Relaxed structures: Pmc21 InGaN2(010) [wurtzite (10-10)] on Fd-3m Si(100)

5 cells of InGaN2(010) on 6 of Si(100), with [001] along [001]; the film is strained by −0.3% and −2.5% in the plane and +1.2% along its normal. The learned potential PET-MAD placed the film on the substrate, for up to three pairs of terminations. DFT then relaxed up to 6 Å on each side of the interface, with the rest of the substrate held and the rest of the film rigid, and the same atoms of each slab alone.

The interface (40 Ga, 12 H, 40 In, 80 N and 102 Si atoms), relaxed in r2SCAN+rVV10:
274
Lattice="3.8403 3.8403 0 -11.5209 11.5209 0 0 0 60.48" pbc="T T F"
H -1.918 5.5 7.016
H 1.923 5.5 7.016
H -5.758 9.34 7.016
H -1.918 9.34 7.016
H -9.598 13.18 7.016
H -5.758 13.18 7.016
H -1.926 3.691 8.166
H 1.915 3.691 8.166
H -5.766 7.531 8.166
H -1.926 7.531 8.166
H -9.606 11.371 8.166
H -5.766 11.371 8.166
Si -1.92 2.223 8.39
Si 1.92 2.223 8.39
Si -5.761 6.063 8.39
Si -1.92 6.063 8.39
Si -9.601 9.904 8.39
Si -5.761 9.904 8.39
Si -0.001 1.895 9.681
Si -3.842 5.736 9.681
Si -0.001 5.736 9.681
Si -7.682 9.576 9.681
Si -3.842 9.576 9.681
Si -7.682 13.416 9.681
Si 0 3.818 11.038
Si -3.84 7.658 11.038
Si 0 7.658 11.038
Si -7.68 11.498 11.038
Si -3.84 11.498 11.038
Si -7.68 15.339 11.038
Si -1.92 3.842 12.394
Si 1.92 3.842 12.394
Si -5.761 7.683 12.394
Si -1.92 7.683 12.394
Si -9.601 11.523 12.394
Si -5.761 11.523 12.394
Si -1.92 1.92 13.748
Si 1.92 1.92 13.748
Si -5.76 5.76 13.748
Si -1.92 5.76 13.748
Si -9.601 9.601 13.748
Si -5.76 9.601 13.748
Si 0 1.92 15.106
Si -3.84 5.76 15.106
Si 0 5.76 15.106
Si -7.681 9.601 15.106
Si -3.84 9.601 15.106
Si -7.681 13.441 15.106
Si 0 0 16.464
Si -3.84 3.84 16.464
Si 0 3.84 16.464
Si -7.681 7.681 16.464
Si -3.84 7.681 16.464
Si -7.681 11.521 16.464
Si -1.92 3.84 17.822
Si 1.92 3.84 17.822
Si -5.76 7.681 17.822
Si -1.92 7.681 17.822
Si -9.601 11.521 17.822
Si -5.76 11.521 17.822
Si -1.92 1.92 19.179
Si 1.92 1.92 19.179
Si -5.76 5.76 19.179
Si -1.92 5.76 19.179
Si -9.601 9.601 19.179
Si -5.76 9.601 19.179
Si 0 1.92 20.537
Si -3.84 5.76 20.537
Si 0 5.76 20.537
Si -7.681 9.601 20.537
Si -3.84 9.601 20.537
Si -7.681 13.441 20.537
Si 0 0 21.895
Si -3.84 3.84 21.895
Si 0 3.84 21.895
Si -7.681 7.681 21.895
Si -3.84 7.681 21.895
Si -7.681 11.521 21.895
Si -1.92 3.84 23.253
Si 1.92 3.84 23.253
Si -5.76 7.681 23.253
Si -1.92 7.681 23.253
Si -9.601 11.521 23.253
Si -5.76 11.521 23.253
Si -1.92 1.92 24.61
Si 1.92 1.92 24.61
Si -5.76 5.76 24.61
Si -1.92 5.76 24.61
Si -9.601 9.601 24.61
Si -5.76 9.601 24.61
Si 0.005 1.926 25.867
Si -3.817 5.744 25.943
Si -7.675 9.587 25.948
Si -0.015 5.789 26.017
Si -7.693 13.375 25.986
Si -3.867 9.597 26.062
Si 3.787 3.871 27.177
Si -0.048 3.767 27.255
Si -3.822 3.91 27.399
Si -3.807 7.579 27.376
Si -7.673 11.426 27.387
Si -3.941 11.602 27.405
Si 1.893 3.915 28.534
Si -9.726 11.476 28.555
Si -1.848 3.794 28.732
Si -5.798 7.626 28.662
Si -1.884 7.686 28.825
Si -5.853 11.663 28.928
Si -9.252 13.446 29.687
Si -1.014 5.718 29.84
Si -5.112 9.54 29.827
Si 1.485 5.645 30.055
Si -2.641 9.625 30.105
Si -6.837 13.711 30.078
N 2.27 5.338 31.681
In 0.124 2.923 31.808
N -2.208 9.858 31.819
N -6.772 14.34 31.764
In -2.259 5.199 31.939
In -6.786 9.765 31.876
In -9.153 12.13 31.935
In -4.562 7.619 31.964
N 0.1 7.557 32.002
N -8.309 8.315 31.967
Ga 3.115 3.676 32.719
Ga -1.43 8.269 32.836
Ga 0.772 6.043 32.908
Ga -3.782 10.655 32.9
Ga -5.988 12.822 32.867
N 1.774 2.337 33.035
N -0.473 4.563 33.03
N -2.858 6.966 33.006
N -7.427 11.509 32.961
N -5.098 9.275 33.152
N -0.145 0.402 34.491
N -4.77 5.013 34.633
N -9.386 9.62 34.644
N -2.429 2.67 34.673
N -7.027 7.312 34.682
Ga 1.218 1.77 34.778
Ga -1.066 4.037 34.779
Ga -3.399 6.369 34.775
Ga -7.996 10.964 34.754
Ga -5.679 8.681 34.85
N 0.474 3.288 35.733
In 2.011 4.804 35.746
N -1.834 5.602 35.691
N -4.128 7.902 35.744
N -6.464 10.245 35.727
N -8.76 12.516 35.695
In -7.248 14.069 35.732
In -0.313 7.146 35.753
In -2.618 9.432 35.77
In -4.917 11.754 35.762
In 0.066 2.905 37.787
In -2.238 5.209 37.787
N 2.378 5.218 37.848
In -4.542 7.513 37.787
N 0.073 7.523 37.848
In -6.847 9.817 37.787
N -2.231 9.827 37.848
In -9.151 12.121 37.787
N -4.535 12.131 37.848
N -6.839 14.435 37.848
Ga 3.134 3.669 38.793
Ga 0.83 5.973 38.793
Ga -1.475 8.277 38.793
Ga -3.779 10.581 38.793
Ga -6.083 12.885 38.793
N 1.767 2.3 38.904
N -0.537 4.604 38.904
N -2.842 6.908 38.904
N -5.146 9.212 38.904
N -7.45 11.516 38.904
N -0.154 0.38 40.565
N -2.458 2.684 40.565
N -4.762 4.989 40.565
N -7.066 7.293 40.565
N -9.371 9.597 40.565
Ga 1.214 1.748 40.676
Ga -1.091 4.053 40.676
Ga -3.395 6.357 40.676
Ga -5.699 8.661 40.676
Ga -8.003 10.965 40.676
N 0.457 3.298 41.622
N -1.848 5.602 41.622
N -4.152 7.906 41.622
N -6.456 10.21 41.622
N -8.76 12.515 41.622
In 1.986 4.825 41.682
In -0.319 7.129 41.682
In -2.623 9.433 41.682
In -4.927 11.737 41.682
In -7.231 14.042 41.682
In 0.066 2.905 43.706
In -2.238 5.209 43.706
In -4.542 7.513 43.706
In -6.847 9.817 43.706
In -9.151 12.121 43.706
N 2.378 5.218 43.766
N 0.073 7.523 43.766
N -2.231 9.827 43.766
N -4.535 12.131 43.766
N -6.839 14.435 43.766
Ga 3.134 3.669 44.711
Ga 0.83 5.973 44.711
Ga -1.475 8.277 44.711
Ga -3.779 10.581 44.711
Ga -6.083 12.885 44.711
N 1.767 2.3 44.823
N -0.537 4.604 44.823
N -2.842 6.908 44.823
N -5.146 9.212 44.823
N -7.45 11.516 44.823
N -0.154 0.38 46.483
N -2.458 2.684 46.483
N -4.762 4.989 46.483
N -7.066 7.293 46.483
N -9.371 9.597 46.483
Ga 1.214 1.748 46.594
Ga -1.091 4.053 46.594
Ga -3.395 6.357 46.594
Ga -5.699 8.661 46.594
Ga -8.003 10.965 46.594
N 0.457 3.298 47.54
N -1.848 5.602 47.54
N -4.152 7.906 47.54
N -6.456 10.21 47.54
N -8.76 12.515 47.54
In 1.986 4.825 47.601
In -0.319 7.129 47.601
In -2.623 9.433 47.601
In -4.927 11.737 47.601
In -7.231 14.042 47.601
In 0.081 2.914 49.637
In -2.223 5.218 49.637
In -4.527 7.522 49.637
In -6.831 9.827 49.637
In -9.136 12.131 49.637
N 2.392 5.224 49.673
N 0.088 7.528 49.673
N -2.217 9.832 49.673
N -4.521 12.136 49.673
N -6.825 14.441 49.673
Ga 3.132 3.66 50.566
Ga 0.828 5.964 50.566
Ga -1.477 8.268 50.566
Ga -3.781 10.572 50.566
Ga -6.085 12.876 50.566
N 1.773 2.301 50.752
N -0.532 4.606 50.752
N -2.836 6.91 50.752
N -5.14 9.214 50.752
N -7.444 11.518 50.752
N -0.141 0.382 52.375
N -2.445 2.686 52.375
N -4.749 4.99 52.375
N -7.054 7.295 52.375
N -9.358 9.599 52.375
Ga 1.217 1.745 52.598
Ga -1.087 4.049 52.598
Ga -3.391 6.353 52.598
Ga -5.695 8.658 52.598
Ga -8 10.962 52.598
In 1.853 4.678 53.249
In -0.451 6.982 53.249
In -2.756 9.286 53.249
In -5.06 11.59 53.249
In -7.364 13.894 53.249
N 0.419 3.252 53.488
N -1.885 5.556 53.488
N -4.189 7.86 53.488
N -6.493 10.164 53.488
N -8.797 12.468 53.488

The strained slab of Pmc21 InGaN2(010) [wurtzite (10-10)] alone (40 Ga, 40 In and 80 N atoms), relaxed in r2SCAN+rVV10:
160
Lattice="3.8403 3.8403 0 -11.5209 11.5209 0 0 0 35.84" pbc="T T F"
N 2.328 5.149 7.143
N 0.024 7.454 7.143
N -2.28 9.758 7.143
N -4.585 12.062 7.143
N -6.889 14.366 7.143
In -0.071 2.749 7.324
In -2.375 5.053 7.324
In -4.679 7.357 7.324
In -6.984 9.662 7.324
In -9.288 11.966 7.324
Ga 3.124 3.642 8.018
Ga 0.82 5.946 8.018
Ga -1.484 8.25 8.018
Ga -3.788 10.554 8.018
Ga -6.092 12.858 8.018
N 1.761 2.277 8.229
N -0.544 4.581 8.229
N -2.848 6.885 8.229
N -5.152 9.189 8.229
N -7.456 11.493 8.229
N -0.166 0.352 9.866
N -2.47 2.656 9.866
N -4.774 4.96 9.866
N -7.078 7.265 9.866
N -9.383 9.569 9.866
Ga 1.193 1.71 10.033
Ga -1.111 4.015 10.033
Ga -3.415 6.319 10.033
Ga -5.719 8.623 10.033
Ga -8.023 10.927 10.033
N 0.454 3.275 10.935
N -1.851 5.579 10.935
N -4.155 7.883 10.935
N -6.459 10.187 10.935
N -8.763 12.492 10.935
In 1.983 4.805 10.975
In -0.322 7.109 10.975
In -2.626 9.413 10.975
In -4.93 11.718 10.975
In -7.234 14.022 10.975
In 0.051 2.877 13.013
In -2.253 5.181 13.013
In -4.558 7.485 13.013
In -6.862 9.789 13.013
In -9.166 12.093 13.013
N 2.362 5.191 13.074
N 0.058 7.495 13.074
N -2.246 9.799 13.074
N -4.55 12.103 13.074
N -6.854 14.407 13.074
Ga 3.119 3.641 14.019
Ga 0.814 5.945 14.019
Ga -1.49 8.249 14.019
Ga -3.794 10.553 14.019
Ga -6.098 12.857 14.019
N 1.752 2.272 14.13
N -0.553 4.576 14.13
N -2.857 6.88 14.13
N -5.161 9.184 14.13
N -7.465 11.489 14.13
N -0.169 0.352 15.791
N -2.473 2.657 15.791
N -4.777 4.961 15.791
N -7.082 7.265 15.791
N -9.386 9.569 15.791
Ga 1.198 1.721 15.902
Ga -1.106 4.025 15.902
Ga -3.41 6.329 15.902
Ga -5.714 8.633 15.902
Ga -8.018 10.937 15.902
N 0.441 3.27 16.848
N -1.863 5.574 16.848
N -4.167 7.878 16.848
N -6.471 10.183 16.848
N -8.775 12.487 16.848
In 1.971 4.797 16.909
In -0.334 7.101 16.909
In -2.638 9.405 16.909
In -4.942 11.71 16.909
In -7.246 14.014 16.909
In 0.051 2.877 18.932
In -2.253 5.181 18.932
In -4.558 7.485 18.932
In -6.862 9.789 18.932
In -9.166 12.093 18.932
N 2.362 5.191 18.993
N 0.058 7.495 18.993
N -2.246 9.799 18.993
N -4.55 12.103 18.993
N -6.854 14.407 18.993
Ga 3.119 3.641 19.938
Ga 0.814 5.945 19.938
Ga -1.49 8.249 19.938
Ga -3.794 10.553 19.938
Ga -6.098 12.857 19.938
N 1.752 2.272 20.049
N -0.553 4.576 20.049
N -2.857 6.88 20.049
N -5.161 9.184 20.049
N -7.465 11.489 20.049
N -0.169 0.352 21.709
N -2.473 2.657 21.709
N -4.777 4.961 21.709
N -7.082 7.265 21.709
N -9.386 9.569 21.709
Ga 1.198 1.721 21.82
Ga -1.106 4.025 21.82
Ga -3.41 6.329 21.82
Ga -5.714 8.633 21.82
Ga -8.018 10.937 21.82
N 0.441 3.27 22.766
In 1.971 4.797 22.827
N -1.863 5.574 22.766
In -0.334 7.101 22.827
N -4.167 7.878 22.766
In -2.638 9.405 22.827
N -6.471 10.183 22.766
In -4.942 11.71 22.827
N -8.775 12.487 22.766
In -7.246 14.014 22.827
In 0.066 2.886 24.863
In -2.238 5.191 24.863
N 2.377 5.196 24.9
In -4.542 7.495 24.863
N 0.072 7.5 24.9
In -6.847 9.799 24.863
N -2.232 9.804 24.9
In -9.151 12.103 24.863
N -4.536 12.108 24.9
N -6.84 14.413 24.9
Ga 3.117 3.632 25.792
Ga 0.812 5.936 25.792
Ga -1.492 8.24 25.792
Ga -3.796 10.544 25.792
Ga -6.1 12.848 25.792
N 1.758 2.274 25.978
N -0.547 4.578 25.978
N -2.851 6.882 25.978
N -5.155 9.186 25.978
N -7.459 11.49 25.978
N -0.156 0.354 27.601
N -2.46 2.658 27.601
N -4.765 4.963 27.601
N -7.069 7.267 27.601
N -9.373 9.571 27.601
Ga 1.202 1.717 27.825
Ga -1.102 4.021 27.825
Ga -3.406 6.325 27.825
Ga -5.711 8.63 27.825
Ga -8.015 10.934 27.825
In 1.838 4.65 28.475
In -0.467 6.954 28.475
In -2.771 9.258 28.475
In -5.075 11.562 28.475
In -7.379 13.866 28.475
N 0.404 3.224 28.714
N -1.9 5.528 28.714
N -4.204 7.832 28.714
N -6.509 10.136 28.714
N -8.813 12.44 28.714

The interface (40 Ga, 12 H, 40 In, 80 N and 102 Si atoms), relaxed in r2SCAN+rVV10:
274
Lattice="3.8403 3.8403 0 -11.5209 11.5209 0 0 0 60.48" pbc="T T F"
H -1.918 5.5 6.864
H 1.923 5.5 6.864
H -5.758 9.34 6.864
H -1.918 9.34 6.864
H -9.598 13.18 6.864
H -5.758 13.18 6.864
H -1.926 3.691 8.014
H 1.915 3.691 8.014
H -5.766 7.531 8.014
H -1.926 7.531 8.014
H -9.606 11.371 8.014
H -5.766 11.371 8.014
Si -1.92 2.223 8.238
Si 1.92 2.223 8.238
Si -5.761 6.063 8.238
Si -1.92 6.063 8.238
Si -9.601 9.904 8.238
Si -5.761 9.904 8.238
Si -0.001 1.895 9.529
Si -3.842 5.736 9.529
Si -0.001 5.736 9.529
Si -7.682 9.576 9.529
Si -3.842 9.576 9.529
Si -7.682 13.416 9.529
Si 0 3.818 10.886
Si -3.84 7.658 10.886
Si 0 7.658 10.886
Si -7.68 11.498 10.886
Si -3.84 11.498 10.886
Si -7.68 15.339 10.886
Si -1.92 3.842 12.242
Si 1.92 3.842 12.242
Si -5.761 7.683 12.242
Si -1.92 7.683 12.242
Si -9.601 11.523 12.242
Si -5.761 11.523 12.242
Si -1.92 1.92 13.596
Si 1.92 1.92 13.596
Si -5.76 5.76 13.596
Si -1.92 5.76 13.596
Si -9.601 9.601 13.596
Si -5.76 9.601 13.596
Si 0 1.92 14.954
Si -3.84 5.76 14.954
Si 0 5.76 14.954
Si -7.681 9.601 14.954
Si -3.84 9.601 14.954
Si -7.681 13.441 14.954
Si 0 0 16.312
Si -3.84 3.84 16.312
Si 0 3.84 16.312
Si -7.681 7.681 16.312
Si -3.84 7.681 16.312
Si -7.681 11.521 16.312
Si -1.92 3.84 17.669
Si 1.92 3.84 17.669
Si -5.76 7.681 17.669
Si -1.92 7.681 17.669
Si -9.601 11.521 17.669
Si -5.76 11.521 17.669
Si -1.92 1.92 19.027
Si 1.92 1.92 19.027
Si -5.76 5.76 19.027
Si -1.92 5.76 19.027
Si -9.601 9.601 19.027
Si -5.76 9.601 19.027
Si 0 1.92 20.385
Si -3.84 5.76 20.385
Si 0 5.76 20.385
Si -7.681 9.601 20.385
Si -3.84 9.601 20.385
Si -7.681 13.441 20.385
Si 0 0 21.743
Si -3.84 3.84 21.743
Si 0 3.84 21.743
Si -7.681 7.681 21.743
Si -3.84 7.681 21.743
Si -7.681 11.521 21.743
Si -1.92 3.84 23.1
Si 1.92 3.84 23.1
Si -5.76 7.681 23.1
Si -1.92 7.681 23.1
Si -9.601 11.521 23.1
Si -5.76 11.521 23.1
Si -1.92 1.92 24.458
Si 1.92 1.92 24.458
Si -5.76 5.76 24.458
Si -1.92 5.76 24.458
Si -9.601 9.601 24.458
Si -5.76 9.601 24.458
Si -3.846 5.762 25.738
Si 0.016 1.906 25.758
Si -0.009 5.728 25.826
Si -7.669 9.594 25.806
Si -3.848 9.618 25.883
Si -7.696 13.436 25.9
Si -3.865 7.596 27.149
Si -0.068 7.718 27.08
Si -0.055 0.091 27.202
Si 0.063 3.758 27.15
Si -7.671 11.436 27.246
Si -7.681 7.753 27.259
Si -1.952 3.802 28.321
Si -1.951 7.645 28.509
Si -9.656 11.541 28.544
Si -5.708 7.654 28.592
Si 1.895 3.973 28.66
Si -5.753 11.536 28.688
Si -1.296 5.632 29.566
Si 1.026 6.005 29.78
Si -4.943 9.568 29.802
Si -9.1 13.485 29.794
Si -2.393 9.503 29.867
Si -6.536 13.515 29.9
N -2.811 2.909 31.44
N -5.325 5.365 31.448
Ga -1.524 4.384 31.648
N -9.807 9.921 31.57
N -0.512 0.693 31.72
Ga 0.846 1.978 31.719
N -7.443 7.619 31.769
Ga -6.143 8.957 31.76
Ga -3.975 6.578 32.016
Ga -8.523 11.252 32.001
In -0.791 7.359 32.493
N 0.026 3.622 32.59
In 1.613 5.087 32.717
N -2.367 5.863 32.711
N -6.916 10.546 32.694
In -5.352 12.013 32.686
N -4.563 8.178 32.785
In -3.125 9.761 32.832
In -7.697 14.366 32.784
N -9.156 12.799 32.863
In -0.375 3.19 34.7
N -0.411 7.766 34.683
In -2.706 5.449 34.807
N 1.924 5.514 34.825
In -7.315 10.089 34.79
N -5.004 12.412 34.819
In -5.004 7.77 34.859
N -2.672 10.085 34.894
In -9.622 12.389 34.893
N -7.287 14.7 34.88
Ga 0.372 6.252 35.746
Ga 2.675 3.961 35.778
Ga -1.911 8.52 35.766
Ga -4.241 10.873 35.781
Ga -6.536 13.152 35.788
N 1.288 2.615 35.901
N -0.985 4.869 35.881
N -3.278 7.163 35.912
N -5.604 9.502 35.895
N -7.884 11.78 35.925
N -0.61 0.652 37.55
N -2.914 2.956 37.55
N -5.218 5.26 37.55
N -7.522 7.564 37.55
N -9.826 9.869 37.55
Ga 0.758 2.02 37.661
Ga -1.546 4.324 37.661
Ga -3.85 6.628 37.661
Ga -6.154 8.933 37.661
Ga -8.459 11.237 37.661
N 0.001 3.57 38.607
N -2.303 5.874 38.607
N -4.607 8.178 38.607
N -6.911 10.482 38.607
N -9.216 12.786 38.607
In 1.53 5.096 38.668
In -0.774 7.401 38.668
In -3.078 9.705 38.668
In -5.382 12.009 38.668
In -7.687 14.313 38.668
In -0.39 3.176 40.691
In -2.694 5.48 40.691
In -4.998 7.785 40.691
In -7.302 10.089 40.691
In -9.606 12.393 40.691
N 1.922 5.49 40.752
N -0.382 7.794 40.752
N -2.686 10.098 40.752
N -4.99 12.402 40.752
N -7.295 14.707 40.752
Ga 2.678 3.94 41.697
Ga 0.374 6.244 41.697
Ga -1.93 8.549 41.697
Ga -4.234 10.853 41.697
Ga -6.538 13.157 41.697
N 1.311 2.571 41.808
N -0.993 4.876 41.808
N -3.297 7.18 41.808
N -5.601 9.484 41.808
N -7.906 11.788 41.808
N -0.61 0.652 43.469
N -2.914 2.956 43.469
N -5.218 5.26 43.469
N -7.522 7.564 43.469
N -9.826 9.869 43.469
Ga 0.758 2.02 43.58
Ga -1.546 4.324 43.58
Ga -3.85 6.628 43.58
Ga -6.154 8.933 43.58
Ga -8.459 11.237 43.58
N 0.001 3.57 44.526
N -2.303 5.874 44.526
N -4.607 8.178 44.526
N -6.911 10.482 44.526
N -9.216 12.786 44.526
In 1.53 5.096 44.587
In -0.774 7.401 44.587
In -3.078 9.705 44.587
In -5.382 12.009 44.587
In -7.687 14.313 44.587
In -0.39 3.176 46.61
In -2.694 5.48 46.61
In -4.998 7.785 46.61
In -7.302 10.089 46.61
In -9.606 12.393 46.61
N 1.922 5.49 46.671
N -0.382 7.794 46.671
N -2.686 10.098 46.671
N -4.99 12.402 46.671
N -7.295 14.707 46.671
Ga 2.678 3.94 47.616
Ga 0.374 6.244 47.616
Ga -1.93 8.549 47.616
Ga -4.234 10.853 47.616
Ga -6.538 13.157 47.616
N 1.311 2.571 47.727
N -0.993 4.876 47.727
N -3.297 7.18 47.727
N -5.601 9.484 47.727
N -7.906 11.788 47.727
N -0.601 0.657 49.384
N -2.905 2.961 49.384
N -5.21 5.266 49.384
N -7.514 7.57 49.384
N -9.818 9.874 49.384
Ga 0.768 2.027 49.511
Ga -1.536 4.331 49.511
Ga -3.84 6.635 49.511
Ga -6.144 8.94 49.511
Ga -8.449 11.244 49.511
N -0.007 3.556 50.452
In 1.514 5.077 50.453
N -2.311 5.861 50.452
In -0.79 7.381 50.453
N -4.615 8.165 50.452
In -3.094 9.685 50.453
N -6.919 10.469 50.452
In -5.398 11.989 50.453
N -9.223 12.773 50.452
In -7.702 14.294 50.453
In -0.372 3.187 52.609
In -2.676 5.491 52.609
N 1.956 5.515 52.593
In -4.981 7.795 52.609
N -0.348 7.82 52.593
In -7.285 10.099 52.609
N -2.652 10.124 52.593
In -9.589 12.403 52.609
N -4.957 12.428 52.593
N -7.261 14.732 52.593
Ga 2.559 3.813 53.219
Ga 0.255 6.117 53.219
Ga -2.049 8.421 53.219
Ga -4.353 10.725 53.219
Ga -6.658 13.029 53.219
N 1.318 2.573 53.625
N -0.986 4.877 53.625
N -3.291 7.181 53.625
N -5.595 9.485 53.625
N -7.899 11.79 53.625

The strained slab of Pmc21 InGaN2(010) [wurtzite (10-10)] alone (40 Ga, 40 In and 80 N atoms), relaxed in r2SCAN+rVV10:
160
Lattice="3.8403 3.8403 0 -11.5209 11.5209 0 0 0 35.84" pbc="T T F"
N -0.608 0.634 6.924
N -2.912 2.938 6.924
N -5.216 5.242 6.924
N -7.521 7.546 6.924
N -9.825 9.851 6.924
Ga 0.631 1.873 7.342
Ga -1.673 4.177 7.342
Ga -3.978 6.481 7.342
Ga -6.282 8.785 7.342
Ga -8.586 11.089 7.342
In 1.541 5.087 7.943
In -0.763 7.391 7.943
In -3.067 9.696 7.943
In -5.372 12 7.943
In -7.676 14.304 7.943
N 0.032 3.578 7.972
N -2.273 5.882 7.972
N -4.577 8.186 7.972
N -6.881 10.491 7.972
N -9.185 12.795 7.972
In -0.404 3.144 10.107
In -2.708 5.449 10.107
N 1.919 5.467 10.111
In -5.013 7.753 10.107
N -0.386 7.771 10.111
In -7.317 10.057 10.107
N -2.69 10.075 10.111
In -9.621 12.361 10.107
N -4.994 12.38 10.111
N -7.298 14.684 10.111
Ga 2.691 3.935 11.046
Ga 0.387 6.239 11.046
Ga -1.918 8.544 11.046
Ga -4.222 10.848 11.046
Ga -6.526 13.152 11.046
N 1.32 2.565 11.177
N -0.984 4.869 11.177
N -3.288 7.173 11.177
N -5.592 9.477 11.177
N -7.896 11.781 11.177
N -0.607 0.639 12.832
N -2.911 2.943 12.832
N -5.215 5.247 12.832
N -7.519 7.552 12.832
N -9.823 9.856 12.832
Ga 0.761 2.007 12.943
Ga -1.543 4.311 12.943
Ga -3.847 6.615 12.943
Ga -6.152 8.92 12.943
Ga -8.456 11.224 12.943
N 0.004 3.557 13.889
N -2.3 5.861 13.889
N -4.604 8.165 13.889
N -6.908 10.469 13.889
N -9.213 12.773 13.889
In 1.533 5.084 13.95
In -0.771 7.388 13.95
In -3.075 9.692 13.95
In -5.379 11.996 13.95
In -7.684 14.3 13.95
In -0.386 3.163 15.973
In -2.691 5.468 15.973
N 1.925 5.477 16.034
In -4.995 7.772 15.973
N -0.379 7.781 16.034
In -7.299 10.076 15.973
N -2.683 10.085 16.034
In -9.603 12.38 15.973
N -4.987 12.39 16.034
N -7.292 14.694 16.034
Ga 2.681 3.927 16.979
Ga 0.377 6.231 16.979
Ga -1.927 8.536 16.979
Ga -4.231 10.84 16.979
Ga -6.535 13.144 16.979
N 1.314 2.558 17.09
N -0.99 4.863 17.09
N -3.294 7.167 17.09
N -5.598 9.471 17.09
N -7.903 11.775 17.09
N -0.607 0.639 18.751
N -2.911 2.943 18.751
N -5.215 5.247 18.751
N -7.519 7.552 18.751
N -9.823 9.856 18.751
Ga 0.761 2.007 18.862
Ga -1.543 4.311 18.862
Ga -3.847 6.615 18.862
Ga -6.152 8.92 18.862
Ga -8.456 11.224 18.862
N 0.004 3.557 19.808
N -2.3 5.861 19.808
N -4.604 8.165 19.808
N -6.908 10.469 19.808
N -9.213 12.773 19.808
In 1.533 5.084 19.869
In -0.771 7.388 19.869
In -3.075 9.692 19.869
In -5.379 11.996 19.869
In -7.684 14.3 19.869
In -0.386 3.163 21.892
In -2.691 5.468 21.892
In -4.995 7.772 21.892
In -7.299 10.076 21.892
In -9.603 12.38 21.892
N 1.925 5.477 21.953
N -0.379 7.781 21.953
N -2.683 10.085 21.953
N -4.987 12.39 21.953
N -7.292 14.694 21.953
Ga 2.681 3.927 22.898
Ga 0.377 6.231 22.898
Ga -1.927 8.536 22.898
Ga -4.231 10.84 22.898
Ga -6.535 13.144 22.898
N 1.314 2.558 23.009
N -0.99 4.863 23.009
N -3.294 7.167 23.009
N -5.598 9.471 23.009
N -7.903 11.775 23.009
N -0.598 0.644 24.666
N -2.902 2.948 24.666
N -5.207 5.253 24.666
N -7.511 7.557 24.666
N -9.815 9.861 24.666
Ga 0.771 2.014 24.793
Ga -1.533 4.318 24.793
Ga -3.837 6.622 24.793
Ga -6.142 8.927 24.793
Ga -8.446 11.231 24.793
N -0.004 3.543 25.734
In 1.518 5.064 25.735
N -2.308 5.848 25.734
In -0.787 7.368 25.735
N -4.612 8.152 25.734
In -3.091 9.672 25.735
N -6.916 10.456 25.734
In -5.395 11.977 25.735
N -9.22 12.76 25.734
In -7.699 14.281 25.735
In -0.369 3.174 27.892
In -2.673 5.478 27.892
N 1.959 5.503 27.875
In -4.978 7.782 27.892
N -0.345 7.807 27.875
In -7.282 10.086 27.892
N -2.649 10.111 27.875
In -9.586 12.391 27.892
N -4.954 12.415 27.875
N -7.258 14.719 27.875
Ga 2.562 3.8 28.501
Ga 0.258 6.104 28.501
Ga -2.046 8.408 28.501
Ga -4.35 10.712 28.501
Ga -6.655 13.016 28.501
N 1.321 2.56 28.907
N -0.983 4.864 28.907
N -3.288 7.168 28.907
N -5.592 9.472 28.907
N -7.896 11.777 28.907
